Relaxed structures: P-3m1 ZrTe2(0001) on P42/mnm SnO2(110)

8 cells of ZrTe2(0001) on 5 of SnO2(110), with [1-100] along [1-10]; the film is strained by +0.4% and −2.7% in the plane and +1.0% along its normal. The learned potential PET-MAD placed the film on the substrate, for up to three pairs of terminations. DFT then relaxed up to 6 Å on each side of the interface, with the rest of the substrate held and the rest of the film rigid, and the same atoms of each slab alone.

The interface (120 O, 60 Sn, 32 Te and 16 Zr atoms), relaxed in r2SCAN+rVV10:
228
Lattice="0 6.7203 0 -16.0241 0 0 0 0 46.08" pbc="T T F"
O -12.82 0 6.846
O -9.616 0 6.846
O -6.411 0 6.846
O -3.206 0 6.846
O -0.001 0 6.846
O -14.422 2.111 8.019
O -11.217 2.111 8.019
O -8.012 2.111 8.019
O -4.807 2.111 8.019
O -1.602 2.111 8.019
O -14.422 4.6 8.017
O -11.218 4.6 8.017
O -8.013 4.6 8.017
O -4.808 4.6 8.017
O -1.603 4.6 8.017
Sn -14.422 6.716 8.011
Sn -11.217 6.716 8.011
Sn -8.012 6.716 8.011
Sn -4.808 6.716 8.011
Sn -1.603 6.716 8.011
Sn -12.82 3.356 8.282
Sn -9.616 3.356 8.282
Sn -6.411 3.356 8.282
Sn -3.206 3.356 8.282
Sn -0.001 3.356 8.282
O -12.818 6.716 9.459
O -9.613 6.716 9.459
O -6.408 6.716 9.459
O -3.203 6.716 9.459
O 0.001 6.716 9.459
O -12.82 3.359 10.275
O -9.615 3.359 10.275
O -6.41 3.359 10.275
O -3.205 3.359 10.275
O -0.001 3.359 10.275
Sn -12.819 6.718 11.505
Sn -9.615 6.718 11.505
Sn -6.41 6.718 11.505
Sn -3.205 6.718 11.505
Sn 0 6.718 11.505
O -14.422 1.313 11.552
O -11.217 1.313 11.552
O -8.012 1.313 11.552
O -4.807 1.313 11.552
O -1.602 1.313 11.552
Sn -14.422 3.358 11.595
Sn -11.217 3.358 11.595
Sn -8.012 3.358 11.595
Sn -4.808 3.358 11.595
Sn -1.603 3.358 11.595
O -14.422 5.403 11.553
O -11.217 5.403 11.553
O -8.012 5.403 11.553
O -4.807 5.403 11.553
O -1.603 5.403 11.553
O -12.819 3.36 12.851
O -9.614 3.36 12.851
O -6.41 3.36 12.851
O -3.205 3.36 12.851
O 0 3.36 12.851
O -12.819 0 13.599
O -9.614 0 13.599
O -6.41 0 13.599
O -3.205 0 13.599
O 0 0 13.599
Sn -14.422 0 14.905
Sn -11.217 0 14.905
Sn -8.012 0 14.905
Sn -4.807 0 14.905
Sn -1.602 0 14.905
O -14.422 2.054 14.905
O -11.217 2.054 14.905
O -8.012 2.054 14.905
O -4.807 2.054 14.905
O -1.602 2.054 14.905
Sn -12.819 3.36 14.905
Sn -9.614 3.36 14.905
Sn -6.41 3.36 14.905
Sn -3.205 3.36 14.905
Sn 0 3.36 14.905
O -14.422 4.666 14.905
O -11.217 4.666 14.905
O -8.012 4.666 14.905
O -4.807 4.666 14.905
O -1.602 4.666 14.905
O -12.819 0 16.212
O -9.614 0 16.212
O -6.41 0 16.212
O -3.205 0 16.212
O 0 0 16.212
O -12.819 3.36 16.96
O -9.614 3.36 16.96
O -6.41 3.36 16.96
O -3.205 3.36 16.96
O 0 3.36 16.96
Sn -12.819 0 18.266
Sn -9.614 0 18.266
Sn -6.41 0 18.266
Sn -3.205 0 18.266
Sn 0 0 18.266
O -14.422 1.306 18.266
O -11.217 1.306 18.266
O -8.012 1.306 18.266
O -4.807 1.306 18.266
O -1.602 1.306 18.266
Sn -14.422 3.36 18.266
Sn -11.217 3.36 18.266
Sn -8.012 3.36 18.266
Sn -4.807 3.36 18.266
Sn -1.602 3.36 18.266
O -14.422 5.414 18.266
O -11.217 5.414 18.266
O -8.012 5.414 18.266
O -4.807 5.414 18.266
O -1.602 5.414 18.266
O -12.819 3.36 19.572
O -9.614 3.36 19.572
O -6.41 3.36 19.572
O -3.205 3.36 19.572
O 0 3.36 19.572
O -12.819 0 20.32
O -9.614 0 20.32
O -6.41 0 20.32
O -3.205 0 20.32
O 0 0 20.32
Sn -14.422 -0.001 21.583
Sn -11.218 0 21.58
Sn -8.012 0.001 21.578
Sn -4.806 0 21.58
Sn -1.601 -0.001 21.583
O -14.421 2.044 21.629
O -11.215 2.045 21.634
O -8.012 2.045 21.637
O -4.809 2.045 21.634
O -1.603 2.044 21.629
O -14.424 4.676 21.628
O -11.221 4.677 21.62
O -8.012 4.678 21.614
O -4.803 4.677 21.619
O -1.6 4.676 21.628
Sn -12.82 3.361 21.657
Sn -9.615 3.365 21.653
Sn -6.409 3.365 21.653
Sn -3.204 3.361 21.657
Sn 0 3.358 21.66
O 0 0.007 22.916
O -12.82 6.718 22.912
O -9.614 6.703 22.906
O -6.41 6.703 22.906
O -3.204 6.717 22.911
O -12.822 3.37 23.706
O -9.616 3.395 23.698
O -6.409 3.396 23.698
O -3.203 3.371 23.705
O 0 3.356 23.711
Sn -12.817 0.01 24.903
Sn -9.613 0 24.894
Sn -6.41 0 24.894
Sn -3.207 0.009 24.902
Sn 0 0.017 24.91
O -11.213 1.26 25.109
O -8.012 1.255 25.077
O -4.81 1.259 25.107
Sn -14.421 3.374 25.134
Sn -11.217 3.364 25.12
Sn -8.012 3.358 25.113
Sn -4.807 3.364 25.12
Sn -1.603 3.374 25.134
O -14.42 5.482 25.14
O -1.604 5.481 25.141
O -14.418 1.266 25.162
O -1.605 1.266 25.16
O -11.214 5.474 25.171
O -8.012 5.47 25.195
O -4.81 5.474 25.173
O -9.611 3.306 26.306
O -6.413 3.304 26.305
O -12.812 3.374 26.319
O -3.212 3.37 26.318
O 0 3.407 26.327
Te -0.02 1.439 28.779
Te -12.052 1.454 28.781
Te -8.034 1.472 28.783
Te -4.014 1.456 28.781
Te -14.052 4.816 28.821
Te -10.046 4.838 28.812
Te -6.021 4.838 28.811
Te -2.013 4.817 28.821
Zr -14.049 2.539 30.577
Zr -2.016 2.54 30.577
Zr -10.044 2.554 30.569
Zr -6.022 2.555 30.568
Zr -12.047 5.907 30.605
Zr -8.033 5.918 30.589
Zr -4.018 5.908 30.603
Zr -0.02 5.898 30.62
Te -14.04 0.301 32.401
Te -10.034 0.31 32.385
Te -6.031 0.31 32.384
Te -2.026 0.301 32.4
Te -12.042 3.642 32.373
Te -4.024 3.643 32.371
Te -0.021 3.633 32.384
Te -8.033 3.652 32.36
Te -12.039 1.387 35.572
Te -8.033 1.387 35.572
Te -4.027 1.387 35.572
Te -0.021 1.387 35.572
Te -14.042 4.748 35.572
Te -10.036 4.748 35.572
Te -6.03 4.748 35.572
Te -2.024 4.748 35.572
Zr -14.044 2.477 37.358
Zr -10.038 2.477 37.358
Zr -6.032 2.477 37.358
Zr -2.026 2.477 37.358
Zr -12.041 5.837 37.358
Zr -8.035 5.837 37.358
Zr -4.029 5.837 37.358
Zr -0.022 5.837 37.358
Te -14.039 0.226 39.152
Te -10.033 0.226 39.152
Te -6.027 0.226 39.152
Te -2.021 0.226 39.152
Te -12.036 3.586 39.152
Te -8.03 3.586 39.152
Te -4.024 3.586 39.152
Te -0.018 3.586 39.152

The strained slab of P-3m1 ZrTe2(0001) alone (32 Te and 16 Zr atoms), relaxed in r2SCAN+rVV10:
48
Lattice="0 6.7203 0 -16.0241 0 0 0 0 24" pbc="T T F"
Te -12.042 1.461 6.792
Te -8.035 1.463 6.792
Te -4.029 1.463 6.793
Te -0.023 1.462 6.793
Te -14.045 4.822 6.792
Te -10.037 4.821 6.792
Te -6.031 4.823 6.792
Te -2.025 4.822 6.792
Zr -14.044 2.556 8.583
Zr -10.039 2.553 8.58
Zr -6.032 2.557 8.584
Zr -2.025 2.558 8.584
Zr -12.042 5.913 8.581
Zr -8.036 5.916 8.583
Zr -4.029 5.917 8.583
Zr -0.023 5.918 8.584
Te -14.041 0.304 10.369
Te -10.036 0.305 10.367
Te -6.029 0.305 10.369
Te -2.024 0.306 10.369
Te -12.038 3.664 10.368
Te -8.034 3.665 10.368
Te -4.027 3.665 10.37
Te -0.02 3.665 10.37
Te -12.03 1.398 13.629
Te -8.024 1.398 13.629
Te -4.018 1.398 13.629
Te -0.012 1.398 13.629
Te -14.033 4.758 13.629
Te -10.027 4.758 13.629
Te -6.021 4.758 13.629
Te -2.015 4.758 13.629
Zr -14.035 2.488 15.415
Zr -10.029 2.488 15.415
Zr -6.023 2.488 15.415
Zr -2.017 2.488 15.415
Zr -12.032 5.848 15.415
Zr -8.026 5.848 15.415
Zr -4.02 5.848 15.415
Zr -0.014 5.848 15.415
Te -14.031 0.237 17.208
Te -10.024 0.237 17.208
Te -6.019 0.237 17.208
Te -2.013 0.237 17.208
Te -12.027 3.597 17.208
Te -8.021 3.597 17.208
Te -4.016 3.597 17.208
Te -0.009 3.597 17.208
